Relaxed surfaces of CdGa4Bi4S (R3m)

Miller indices refer to the conventional cell with roughly a = 4.5 Å, c = 55.1 Å. A slab's termination, or an adsorbate's site, needn't be the most stable one. Unless it was free, the lattice is the bulk crystal's, which may come from another functional.

A (11-20) slab (20 Bi, 5 Cd, 20 Ga and 5 S atoms), relaxed in r2SCAN+rVV10:
50
Lattice="7.6461 0 0 2.5487 17.9074 0 0 0 23.2889" pbc="T T F"
Bi 2.435 3.929 6.889
Bi 7.539 7.644 6.874
Bi 4.984 11.308 6.874
Bi 2.429 14.966 6.888
S 5.189 0.876 7.524
Ga 2.251 6.554 7.68
Ga 7.354 10.248 7.678
Ga 4.785 13.908 7.702
Ga 4.826 3.067 7.791
Cd 9.999 17.57 7.979
Ga 6.54 6.949 9.34
Ga 3.958 10.545 9.305
Ga 9.064 14.197 9.309
Ga 1.456 3.221 9.357
Bi 3.936 7.791 9.403
Bi 9.026 11.456 9.416
Bi 6.472 15.079 9.446
Bi 6.557 4.213 9.474
Cd 3.865 0.022 9.552
S 1.4 0.902 9.585
Cd 0.054 0.026 11.644
S 5.206 0.921 11.644
Ga 5.21 3.246 11.644
Bi 2.644 4.156 11.644
Ga 2.652 6.897 11.644
Bi 7.732 7.832 11.644
Ga 7.734 10.565 11.644
Bi 5.134 11.394 11.644
Ga 5.16 14.136 11.644
Bi 2.583 15.061 11.644
Cd 3.865 0.022 13.737
S 1.4 0.902 13.704
Bi 6.557 4.213 13.815
Bi 6.472 15.079 13.843
Ga 1.456 3.221 13.932
Ga 6.54 6.949 13.949
Bi 3.936 7.791 13.886
Bi 9.026 11.456 13.873
Ga 3.958 10.545 13.984
Ga 9.064 14.197 13.98
Cd 9.999 17.57 15.31
Ga 4.826 3.067 15.498
Ga 2.251 6.554 15.609
Ga 7.354 10.248 15.611
Ga 4.785 13.908 15.586
S 5.189 0.876 15.765
Bi 2.435 3.929 16.399
Bi 7.539 7.644 16.415
Bi 4.984 11.308 16.415
Bi 2.429 14.966 16.401

A (0 1 -1 20) slab (20 Bi, 5 Cd, 20 Ga and 5 S atoms), relaxed in r2SCAN+rVV10 with the first 10 atoms held:
50
Lattice="4.4145 0 0 0 31.1489 0 0 0 23.6265" pbc="T T F"
Ga 0 5.834 11.626
Bi 2.207 7.409 11.65
Ga 0 12.108 11.689
Bi 2.207 13.688 11.721
Ga 0 18.39 11.763
Bi 2.207 19.968 11.793
Ga 0 24.67 11.834
S 2.207 1.372 11.925
Bi 2.207 26.247 11.862
Cd 0 31.017 12.001
Bi 2.207 13.991 6.924
Bi 2.207 20.243 6.999
Bi 2.207 1.585 7.099
Bi 2.207 26.515 7.054
S 2.207 7.353 7.657
Ga 0 12.622 7.66
Ga 0 18.887 7.778
Ga 0 25.155 7.845
Ga 0 0.273 7.982
Cd 0 6.271 8.266
Ga 2.207 8.937 9.374
Bi 0 10.532 9.385
Ga 2.207 15.205 9.406
Bi 0 16.815 9.522
Ga 2.207 21.471 9.474
Ga 2.207 27.707 9.542
Bi 0 23.093 9.598
Cd 2.207 2.769 9.685
Bi 0 29.336 9.695
S 0 4.321 9.843
Bi 0 4.24 13.832
Ga 2.207 2.63 13.89
Bi 0 10.443 13.868
Ga 2.207 8.836 14.023
Bi 0 16.752 13.966
Ga 2.207 15.143 14.086
Ga 2.207 21.539 14.104
Bi 0 23.167 14.111
S 0 29.483 14.091
Cd 2.207 27.975 14.152
Ga 0 0.038 15.562
Ga 0 6.243 15.643
Ga 0 12.472 15.664
Ga 0 18.824 15.719
Cd 0 25.531 15.768
Bi 2.207 1.37 16.345
S 2.207 26.678 16.299
Bi 2.207 7.573 16.472
Bi 2.207 13.798 16.495
Bi 2.207 20.158 16.511

A (11-23) slab (20 Bi, 5 Cd, 20 Ga and 5 S atoms), relaxed in r2SCAN+rVV10 with the first 18 atoms held:
50
Lattice="7.6461 0 0 -1.2743 18.0429 0 0 0 25.0784" pbc="T T F"
Ga 5.097 2.56 10.715
Bi 2.549 3.478 10.828
Ga 2.549 6.191 11.162
Bi 0 7.119 11.276
Ga 0 9.835 11.611
Bi 5.097 10.76 11.725
Ga 5.097 13.476 12.06
Bi 2.549 14.398 12.174
Cd 2.549 17.233 12.523
S 0 18.03 12.621
Ga 1.274 2.29 12.905
Bi 6.372 3.208 13.018
Ga 6.372 5.921 13.353
Bi 3.823 6.849 13.467
Ga 3.823 9.565 13.802
Bi 1.274 10.49 13.916
Ga 1.274 13.206 14.251
Bi 6.372 14.128 14.364
Bi 4.742 11.199 7.009
Bi 2.311 14.808 7.409
Ga -0.484 11.035 7.961
Ga 4.667 13.731 8.147
Bi 6.076 3.55 8.325
S 1.229 0.43 8.466
Bi 3.59 7.158 8.758
Cd 2.224 17.275 8.803
Ga 0.826 2.565 9.014
Ga 5.977 6.061 9.403
Ga 4.097 9.765 9.368
Bi 1.544 10.998 9.658
Ga 1.399 13.777 9.781
Bi 6.428 14.618 9.97
Cd 6.319 17.44 10.433
S 5.112 0.226 10.543
Cd 6.291 16.966 14.619
S 3.827 17.818 14.686
Ga 5.14 2.059 15.188
Bi 2.618 3.099 15.164
Ga -0.47 9.147 15.538
Ga 2.727 5.806 15.731
Bi 0.049 6.474 15.722
Ga 4.61 12.689 15.891
Cd 2.167 16.422 16.095
Bi 4.759 9.953 16.4
Ga 0.872 1.775 16.705
S -0.055 17.6 16.723
Bi 2.244 13.684 16.768
Ga 5.828 5.171 17.279
Bi 6.115 2.481 17.714
Bi 3.839 6.762 17.963

A (10-11) slab (24 Bi, 6 Cd, 24 Ga and 6 S atoms), relaxed in r2SCAN+rVV10 with the first 20 atoms held:
60
Lattice="8.8289 0 0 -2.2072 17.9526 0 0 0 25.3137" pbc="T T F"
Ga 0 3.296 11.043
Ga 4.414 3.296 11.043
S 0 0.982 11.208
S 4.414 0.982 11.208
Ga 2.207 10.699 11.794
Ga 6.622 10.699 11.794
Bi 2.207 7.968 11.988
Bi 6.622 7.968 11.988
Cd 2.207 0.271 12.536
Cd 6.622 0.271 12.536
Bi 0 15.375 12.739
Bi 4.414 15.375 12.739
Ga 0 7.127 13.326
Ga 4.414 7.127 13.326
Bi 0 4.4 13.52
Bi 4.414 4.4 13.52
Ga 2.207 14.538 14.076
Ga 6.622 14.538 14.076
Bi 2.207 11.809 14.27
Bi 6.622 11.809 14.27
S 2.202 0.543 7.72
S 6.673 0.525 7.698
Bi 0.01 7.502 7.797
Bi 4.423 7.468 7.84
Ga 1.296 2.506 8.031
Ga 7.628 2.469 7.973
Bi 6.633 14.686 8.593
Bi 2.218 14.867 8.598
Ga -0.942 9.83 8.736
Ga 5.36 9.816 8.747
Cd 6.645 17.488 8.797
Cd 2.23 17.712 8.867
Ga 6.656 6.955 9.384
Ga 2.194 7.133 9.378
Bi 6.6 4.224 9.753
Bi 2.23 4.325 9.784
Ga 0.02 14.458 10.13
Ga 4.416 14.455 10.129
Bi 0.022 11.655 10.507
Bi 4.392 11.653 10.501
S 2.262 1.383 14.927
S 6.571 1.378 14.928
Ga 2.245 3.806 15.001
Ga 6.583 3.802 15
Cd 0.003 0.411 15.495
Cd 4.414 0.166 15.64
Bi 4.418 8.464 15.773
Ga -0.043 11.106 15.758
Ga 4.451 11.268 15.763
Bi 0.003 8.215 15.896
Bi 6.635 15.773 16.6
Ga 2.336 6.995 16.657
Ga 6.498 6.993 16.661
Bi 2.212 15.47 16.716
Ga -0.132 14.278 17.428
Ga 4.563 14.308 17.452
Bi 2.865 4.522 17.595
Bi 5.951 4.522 17.59
Bi -0.656 11.829 18.38
Bi 5.094 11.858 18.398
